Relaxed surfaces of La4Te3S3 (Pmc21)

Miller indices refer to the conventional cell with roughly a = 4.3 Å, b = 11.7 Å, c = 11.9 Å. A slab's termination, or an adsorbate's site, needn't be the most stable one. Unless it was free, the lattice is the bulk crystal's, which may come from another functional.

A (012) slab (16 La, 12 S and 12 Te atoms), relaxed in r2SCAN+rVV10 with the first 20 atoms held:
40
Lattice="4.2183 0 0 0 26.0119 0 0 0 28.251" pbc="T T F"
S 2.109 3.674 11.715
La 0 21.044 11.984
La 0 16.972 12.39
Te 2.109 23.473 12.749
S 2.109 19.048 12.955
La 0 5.32 13.1
S 2.109 15.034 13.08
S 0 8.298 13.166
Te 2.109 11.529 13.305
La 2.109 0.868 13.561
La 0 13.541 14.867
Te 0 2.815 15.029
S 2.109 5.856 15.085
La 2.109 8.757 15.096
Te 0 21.26 15.246
S 0 25.427 15.326
Te 0 16.812 15.548
La 2.109 23.579 16.047
La 2.109 19.128 16.313
Te 0 10.736 16.546
Te 2.109 1.367 8.098
S 0 22.544 9.625
La 0 3.135 9.69
La 2.109 24.49 9.718
Te 0 11.037 9.76
Te 0 6.54 10.029
S 0 15.29 10.192
La 2.109 13.434 10.694
La 2.109 8.897 10.994
Te 0 0.362 11.277
S 2.109 14.024 17.026
La 0 5.258 17.301
La 0 1.138 17.719
S 2.109 3.275 18.173
Te 2.109 7.644 18.179
S 2.109 25.28 18.232
La 0 15.707 18.475
La 2.109 11.687 18.702
S 2.109 17.646 18.654
Te 0 13.207 20.442

A (130) slab (32 La, 24 S and 24 Te atoms), relaxed in r2SCAN+rVV10 with the first 40 atoms held:
80
Lattice="12.0704 0 0 0 17.1137 0 0 0 25.9132" pbc="T T F"
La 3.702 1.332 10.66
La 2.391 9.795 10.764
La 0.09 15.486 10.779
La 5.952 6.753 10.971
S 5.489 3.779 11.105
Te 2.788 6.615 11.123
Te 3.252 15.199 11.093
S 10.664 0.808 11.235
Te 0.457 12.293 11.153
S 7.462 9.253 11.359
S 1.426 3.224 11.715
S 4.629 11.669 11.838
Te 6.492 0.184 11.921
Te 8.823 5.862 11.95
S 11.524 8.698 11.968
Te 9.287 14.392 11.98
La 11.987 5.724 12.102
La 8.426 2.683 12.31
La 6.125 14.105 12.295
La 9.738 11.145 12.414
La 3.702 4.452 13.5
La 0.09 1.491 13.618
La 2.391 12.914 13.603
La 5.952 9.872 13.811
Te 3.252 1.205 13.933
S 5.489 6.899 13.945
Te 2.788 9.734 13.963
Te 0.457 15.412 13.992
S 10.664 3.928 14.075
S 7.462 12.372 14.199
S 1.426 6.344 14.554
S 4.629 14.788 14.678
Te 9.287 0.397 14.82
Te 6.492 3.304 14.761
Te 8.823 8.982 14.79
S 11.524 11.817 14.808
La 11.987 8.843 14.942
La 6.125 0.111 15.135
La 8.426 5.802 15.15
La 9.738 14.264 15.253
Te 2.965 3.633 7.818
Te 2.975 12.394 7.952
Te 0.349 9.186 8.058
La 11.864 12.372 8.095
La 3.863 15.481 8.127
La 2.066 6.615 8.199
La 6.147 3.621 8.39
S 10.716 14.895 8.443
S 5.547 0.679 8.474
S 7.343 6.195 8.607
Te 9.019 2.517 8.746
S 1.617 0.233 8.955
S 4.384 8.678 9.023
Te 9.157 11.023 9.001
Te 6.549 14.052 8.952
S 11.705 5.572 9.235
La 0.101 2.609 9.283
La 5.967 10.925 9.398
La 8.45 16.519 9.455
La 9.72 7.871 9.57
La 3.684 7.725 16.344
La 12.002 4.672 16.515
La 2.415 16.191 16.458
La 6.137 12.987 16.63
S 5.67 10.025 16.679
Te 3.121 4.574 16.913
S 10.419 6.918 16.89
Te 0.514 1.544 16.961
S 7.652 15.363 16.958
Te 2.984 13.08 17.167
S 1.308 9.402 17.307
S 11.582 14.918 17.439
S 4.681 0.701 17.47
La 0.112 11.975 17.523
La 8.101 8.981 17.714
La 9.899 0.115 17.786
La 5.829 3.225 17.818
Te 6.385 6.41 17.855
Te 9.011 3.202 17.961
Te 9.001 11.964 18.095

A (012) slab (16 La, 12 S and 12 Te atoms), relaxed in r2SCAN+rVV10 with the first 14 atoms held:
40
Lattice="4.2183 0 0 0 26.0119 0 0 0 27.6972" pbc="T T F"
Te 0 16.812 11.653
La 2.109 23.579 12.153
La 2.109 19.128 12.419
Te 0 10.736 12.652
S 2.109 13.88 13.166
La 0 5.237 13.436
La 0 1.165 13.842
Te 2.109 7.667 14.2
S 2.109 3.241 14.406
S 2.109 25.24 14.531
La 0 15.525 14.551
S 0 18.503 14.618
Te 2.109 21.735 14.756
La 2.109 11.073 15.012
S 2.109 3.482 8.274
La 0 5.265 9.289
S 0 8.018 9.263
Te 2.109 11.884 9.389
La 2.109 1.223 9.788
La 2.109 8.859 10.917
La 0 13.491 11.121
S 0 25.436 11.108
Te 0 21.343 11.15
Te 0 2.866 11.325
S 2.109 5.797 11.303
La 0 23.582 16.143
Te 0 12.989 16.441
S 2.109 16.094 16.481
S 0 9.636 16.718
La 2.109 19.05 16.726
Te 0 0.809 17.242
La 2.109 3.102 17.174
Te 0 5.429 17.396
La 2.109 7.956 17.504
Te 0 21.198 18.056
La 0 15.423 18.688
La 0 11.398 19.176
S 2.109 13.469 19.597
S 2.109 9.571 19.715
Te 2.109 17.71 19.669

A (013) slab (24 La, 18 S and 18 Te atoms), relaxed in r2SCAN+rVV10 with the first 22 atoms held:
60
Lattice="4.2183 0 0 0 36.6097 0 0 0 26.9857" pbc="T T F"
Te 0 13.507 11.569
S 2.109 16.692 11.618
S 0 2.13 12.015
Te 2.109 24.695 12.045
S 0 21.478 12.379
Te 0 34.606 12.544
La 0 18.523 12.748
La 2.109 0.407 12.998
La 0 8.182 13.147
La 0 26.914 13.296
Te 2.109 10.697 13.549
Te 0 30.249 13.492
La 2.109 14.186 13.855
La 2.109 32.652 13.911
La 0 4.213 14.144
La 2.109 22.214 14.221
S 2.109 6.349 14.399
S 2.109 19.343 14.634
Te 0 16.327 15.023
S 2.109 2.397 15.109
Te 0 24.384 15.367
S 2.109 27.569 15.417
Te 2.109 14.134 8.194
S 2.109 5.568 8.358
S 0 27.834 8.373
Te 0 23.653 8.579
S 0 10.239 8.657
La 0 7.48 9.049
La 2.109 26.119 9.19
Te 0 19.335 9.514
La 0 34.144 9.538
Te 2.109 36.547 9.456
La 0 16.022 9.632
S 2.109 32.115 9.814
La 2.109 3.431 10.132
La 2.109 11.336 10.138
La 2.109 21.763 10.157
La 0 29.79 10.283
S 2.109 8.359 10.99
S 2.109 28.142 11.321
Te 0 5.416 11.378
Te 2.109 35.581 15.698
S 0 13.036 15.765
S 0 32.565 16.031
La 2.109 11.483 16.775
La 0 29.46 16.788
La 0 1.027 16.871
La 0 19.121 16.903
Te 0 8.963 17.08
La 2.109 6.615 17.153
Te 2.109 21.619 17.451
La 2.109 25.451 17.452
Te 0 4.348 17.592
La 0 15.167 17.929
La 2.109 33.314 17.947
S 2.109 17.345 18.063
S 2.109 30.573 18.249
S 2.109 13.451 18.715
Te 0 27.096 19.002
Te 0 35.484 19.106

A (001) slab (16 La, 12 S and 12 Te atoms), relaxed in r2SCAN+rVV10 with the first 12 atoms held:
40
Lattice="8.4366 0 0 0 11.5209 0 0 0 27.7104" pbc="T T F"
La 2.109 2.966 12.544
La 6.327 2.966 12.544
Te 0 0.559 12.941
Te 4.218 0.559 12.941
Te 2.109 6.36 13.405
Te 6.327 6.36 13.405
La 0 8.867 13.855
La 4.218 8.867 13.855
S 0 3.433 14.782
S 4.218 3.433 14.782
S 2.109 10.185 15.641
S 6.327 10.185 15.641
La 0 2.223 8.174
S 0 7.874 8.921
S 4.218 8.114 8.86
S 1.931 0.654 8.964
S 6.505 0.654 8.964
La 4.218 10.636 10.061
La 0 10.378 10.168
Te 4.218 4.147 10.322
La 2.192 6.807 10.286
La 6.244 6.807 10.286
Te 0 4.27 10.419
S 2.174 9.324 11.654
S 6.263 9.324 11.654
La 4.218 0.708 16.166
La 2.093 4.739 16.325
La 6.343 4.739 16.325
La 0 0.752 16.376
Te 4.218 7.149 16.489
Te 0 7.154 16.558
S 2.243 2.179 17.568
S 6.194 2.179 17.568
La 2.136 8.696 18.32
La 6.301 8.696 18.32
Te 0 10.76 19.206
Te 4.218 10.91 19.26
Te 2.261 5.478 19.447
Te 6.176 5.478 19.447
La 4.218 2.969 19.492

A (111) slab (24 La, 18 S and 18 Te atoms), relaxed in r2SCAN+rVV10 with the first 20 atoms held:
60
Lattice="12.2688 0 0 1.4504 12.7038 0 0 0 26.4462" pbc="T T F"
S 11.348 3.219 11.626
La 11.536 10.072 11.584
S 6.145 2.296 11.682
Te 8.843 0.239 12.047
S 1.773 8.529 12.043
Te 2.671 0.684 12.178
S 8.839 9.24 12.635
La 8.65 3.267 12.966
La 7.309 12.206 13.019
La 12.878 5.836 13.074
La 11.861 0.763 13.382
La 6.876 7.067 13.529
La 4.196 3.24 13.605
Te 5.274 9.9 13.842
Te 9.893 5.853 14.294
S 12.122 10.74 14.392
Te 3.797 6.29 14.452
Te 1.193 3.231 14.808
La 2.271 9.194 14.817
S 6.614 4.233 14.863
Te 10.868 1.546 7.713
La 12.679 11.296 8.107
S 0.633 4.713 8.222
Te 4.277 1.984 8.255
S 7.835 3.374 8.289
S 2.488 9.524 8.31
S 10.157 10.651 9.019
La 7.363 0.774 9.175
La 10.274 4.336 9.268
La 1.941 6.952 9.285
La 1.371 2.246 9.507
La 5.763 4.378 9.786
La 8.252 8.545 10.04
Te 6.651 11.267 9.993
Te 11.222 7.209 10.277
Te 5.201 7.545 10.278
S 13.529 12.016 10.665
La 3.677 10.425 10.814
Te 2.783 4.569 11.137
S 8.071 5.554 11.164
S 4.618 0.985 15.45
S 9.835 1.908 15.36
La 10.11 8.793 15.585
S 12.658 7.266 15.745
Te 8.853 11.742 16.069
Te 2.815 12.04 16.116
S 7.314 8.106 16.217
La 5.929 10.667 16.649
La 7.005 2.21 16.747
La 11.077 4.071 16.922
La 11.99 12.18 16.982
La 5.548 5.888 17.229
La 2.476 2.105 17.443
Te 3.89 8.645 17.977
S 11.265 9.676 18.067
S 4.883 3.305 18.154
Te 8.371 4.73 18.288
La 0.949 7.788 18.403
Te 1.469 4.859 18.706
Te 11.816 1.575 18.835

A (110) slab (24 La, 18 S and 18 Te atoms), relaxed in r2SCAN+rVV10 with the first 20 atoms held:
60
Lattice="12.0704 0 0 0 12.2688 0 0 0 26.6045" pbc="T T F"
S 5.489 0.921 11.781
Te 0.457 6.995 11.803
S 1.426 0.147 12.065
S 4.629 6.124 12.122
La 8.426 11.66 12.341
La 9.738 5.393 12.39
La 0.09 9.998 12.95
La 5.952 3.618 13.039
Te 2.788 3.426 13.11
Te 3.252 9.598 13.096
Te 8.823 2.376 13.494
Te 9.287 8.472 13.508
La 11.987 2.183 13.565
La 6.125 8.072 13.655
La 3.702 0.408 14.215
La 2.391 6.411 14.263
S 7.462 5.655 14.54
S 10.664 11.946 14.483
S 11.524 4.881 14.823
Te 6.492 11.076 14.801
Te 0.487 5.477 7.523
S 5.765 11.764 8.124
Te 9.123 1.332 8.19
Te 9.012 7.428 8.325
S 4.833 4.553 8.433
S 1.213 10.829 8.397
La 8.173 10.545 8.464
La 9.972 4.325 8.673
Te 2.772 1.813 8.942
La 0.169 8.364 8.904
Te 3.293 7.962 9.016
La 5.923 2.101 9.162
La 12.041 0.646 9.653
La 6.077 6.599 9.66
La 2.423 4.832 10.004
La 3.642 11.077 10.012
S 10.39 10.647 10.507
S 7.696 4.374 10.605
S 11.497 3.457 10.884
Te 6.494 9.594 10.883
S 5.462 2.344 15.721
Te 0.458 8.476 15.722
S 1.661 1.428 16
S 4.355 7.424 16.097
La 8.458 0.97 16.601
La 9.677 6.993 16.593
La 0.041 11.471 16.945
La 6.005 5.155 16.951
La 11.958 3.7 17.443
Te 9.328 10.108 17.588
Te 8.807 3.989 17.662
La 6.204 9.706 17.701
La 3.936 1.476 17.931
La 2.138 7.525 18.14
S 10.869 1.248 18.171
S 7.248 7.241 18.207
Te 2.977 10.643 18.28
Te 3.087 4.469 18.414
S 11.801 6.306 18.481
Te 6.523 0.324 19.082
